Relaxed surfaces of FeB (Cmcm)

Miller indices refer to the conventional cell with roughly a = 2.9 Å, b = 7.6 Å, c = 2.9 Å. A slab's termination, or an adsorbate's site, needn't be the most stable one. Unless it was free, the lattice is the bulk crystal's, which may come from another functional.

A (111) slab (8 B and 8 Fe atoms, net moment 12.2 μB), relaxed in RPBE:
16
Lattice="4.0709 0 0 -1.0497 4.0236 0 0 0 20.885" pbc="T T F"
B 0.011 3.766 7.134
Fe 1.007 1.841 7.355
B 3.066 2.39 7.559
Fe 3.073 0.203 7.693
B -0.073 1.592 9.052
Fe -0.047 3.725 9.272
Fe 2.006 2.118 9.656
B 3.052 0.237 9.78
B 2.991 3.463 11.105
Fe -0.035 1.583 11.229
Fe 0.969 3.999 11.613
B 2.044 2.108 11.833
Fe 2.969 3.497 13.192
B 2.976 1.31 13.326
Fe 0.964 1.859 13.53
B 0.911 3.959 13.751

A (111) slab with H added as an adsorbate (16 B, 16 Fe and 1 H atoms, net moment 24.9 μB), relaxed in RPBE with the first 16 atoms held:
33
Lattice="3.0212 4.0236 0 -5.1207 4.0236 0 0 0 20.885" pbc="T T F"
B -4.06 3.766 5.884
B 0.011 3.766 5.884
Fe 1.007 1.841 6.105
Fe -0.042 5.865 6.105
B -1.004 2.39 6.309
B -2.054 6.414 6.309
Fe -2.048 4.227 6.443
Fe 2.023 4.227 6.443
B -0.073 1.592 7.802
B -1.122 5.616 7.802
Fe -4.118 3.725 8.022
Fe -0.047 3.725 8.022
Fe -2.065 2.118 8.406
Fe -3.115 6.141 8.406
B -2.069 4.261 8.53
B 2.002 4.261 8.53
B -1.096 3.455 9.841
B -2.126 7.486 9.854
Fe -0.04 1.581 9.973
Fe -1.083 5.603 9.966
Fe -3.101 3.988 10.411
Fe 0.955 3.996 10.363
B -2.037 2.111 10.588
B -3.071 6.123 10.576
Fe -1.041 3.504 11.925
Fe -2.177 7.539 11.93
B -2.147 5.329 12.045
B -1.087 1.325 12.062
Fe 0.967 1.879 12.265
Fe -0.085 5.892 12.296
B 0.924 3.985 12.523
B -3.164 3.99 12.588
H -3.061 3.164 13.571

A (111) slab with OH added as an adsorbate (16 B, 16 Fe, 1 H and 1 O atoms, net moment 25.2 μB), relaxed in RPBE with the first 16 atoms held:
34
Lattice="3.0212 4.0236 0 -5.1207 4.0236 0 0 0 20.885" pbc="T T F"
B -4.06 3.766 5.884
B 0.011 3.766 5.884
Fe 1.007 1.841 6.105
Fe -0.042 5.865 6.105
B -1.004 2.39 6.309
B -2.054 6.414 6.309
Fe -2.048 4.227 6.443
Fe 2.023 4.227 6.443
B -0.073 1.592 7.802
B -1.122 5.616 7.802
Fe -4.118 3.725 8.022
Fe -0.047 3.725 8.022
Fe -2.065 2.118 8.406
Fe -3.115 6.141 8.406
B -2.069 4.261 8.53
B 2.002 4.261 8.53
B -1.09 3.454 9.836
B -2.134 7.48 9.844
Fe -0.037 1.577 9.972
Fe -1.088 5.605 9.978
Fe -3.106 3.985 10.426
Fe 0.961 4.003 10.351
B -2.034 2.114 10.591
B -3.079 6.12 10.578
Fe -1.053 3.515 11.904
Fe -2.152 7.549 11.913
B -2.149 5.341 12.034
B -1.072 1.337 12.082
Fe 0.968 1.915 12.266
Fe -0.079 5.869 12.285
B 0.929 3.994 12.52
B -3.161 4.047 12.815
O -3.126 3.59 14.17
H -2.245 3.698 14.573

A (111) slab (16 B and 16 Fe atoms, net moment 24.7 μB), relaxed in RPBE with the first 16 atoms held:
32
Lattice="3.0212 4.0236 0 -5.1207 4.0236 0 0 0 20.885" pbc="T T F"
B -4.06 3.766 5.884
B 0.011 3.766 5.884
Fe 1.007 1.841 6.105
Fe -0.042 5.865 6.105
B -1.004 2.39 6.309
B -2.054 6.414 6.309
Fe -2.048 4.227 6.443
Fe 2.023 4.227 6.443
B -0.073 1.592 7.802
B -1.122 5.616 7.802
Fe -4.118 3.725 8.022
Fe -0.047 3.725 8.022
Fe -2.065 2.118 8.406
Fe -3.115 6.141 8.406
B -2.069 4.261 8.53
B 2.002 4.261 8.53
B -1.082 3.465 9.854
B -2.132 7.488 9.853
Fe -0.035 1.586 9.978
Fe -1.085 5.61 9.979
Fe -3.104 4.001 10.366
Fe 0.968 4.001 10.366
B -2.029 2.111 10.584
B -3.078 6.136 10.585
Fe -1.102 3.503 11.946
Fe -2.151 7.527 11.945
B -1.096 1.316 12.078
B -2.145 5.341 12.077
Fe 0.963 1.865 12.284
Fe -0.087 5.891 12.284
B -3.16 3.966 12.506
B 0.91 3.965 12.505
